Relaxed structures: Fm-3m PbTe(100) on Fm-3m CaS(100)

4 cells of PbTe(100) on 5 of CaS(100), with [01-1] along [01-3]; the film is strained by −2.4% and −2.4% in the plane and +0.3% along its normal. The learned potential PET-MAD placed the film on the substrate, for up to three pairs of terminations. DFT then relaxed up to 6 Å on each side of the interface, with the rest of the substrate held and the rest of the film rigid, and the same atoms of each slab alone.

The strained slab of Fm-3m PbTe(100) alone (28 Pb and 28 Te atoms), relaxed in r2SCAN+rVV10:
56
Lattice="4.0193 8.0386 0 -8.0386 4.0193 0 0 0 33.6" pbc="T T F"
Te -3.009 3.038 6.995
Te -7.029 5.047 6.995
Te -1 7.057 6.994
Te -5.019 9.066 6.994
Pb 0.005 4.043 7.215
Pb -4.014 6.053 7.215
Pb 2.015 8.063 7.215
Pb -2.005 10.072 7.215
Pb -3.009 3.037 10.144
Pb -7.028 5.047 10.144
Pb -1 7.057 10.144
Pb -5.019 9.066 10.144
Te 0.005 4.044 10.281
Te -4.015 6.053 10.281
Te 2.014 8.063 10.281
Te -2.005 10.072 10.281
Te -3.008 3.039 13.532
Pb 0.007 4.044 13.532
Te -7.027 5.049 13.532
Pb -4.013 6.054 13.532
Te -0.998 7.059 13.532
Pb 2.016 8.063 13.532
Te -5.018 9.068 13.532
Pb -2.003 10.073 13.532
Pb -3.008 3.039 16.795
Te 0.007 4.044 16.795
Pb -7.027 5.049 16.795
Te -4.013 6.054 16.795
Pb -0.998 7.059 16.795
Te 2.016 8.063 16.795
Pb -5.018 9.068 16.795
Te -2.003 10.073 16.795
Te -3.008 3.039 20.058
Pb 0.007 4.044 20.058
Te -7.027 5.049 20.058
Pb -4.013 6.054 20.058
Te -0.998 7.059 20.058
Pb 2.016 8.063 20.058
Te -5.018 9.068 20.058
Pb -2.003 10.073 20.058
Te 0.002 4.038 23.325
Te -4.018 6.048 23.325
Te 2.011 8.058 23.325
Te -2.008 10.067 23.325
Pb -3.012 3.038 23.455
Pb -7.031 5.047 23.455
Pb -1.002 7.057 23.455
Pb -5.022 9.067 23.455
Pb 0.008 4.043 26.417
Pb -4.011 6.053 26.417
Pb 2.018 8.062 26.417
Pb -2.002 10.072 26.417
Te -3.005 3.029 26.611
Te -7.025 5.039 26.611
Te -0.996 7.048 26.611
Te -5.015 9.058 26.611
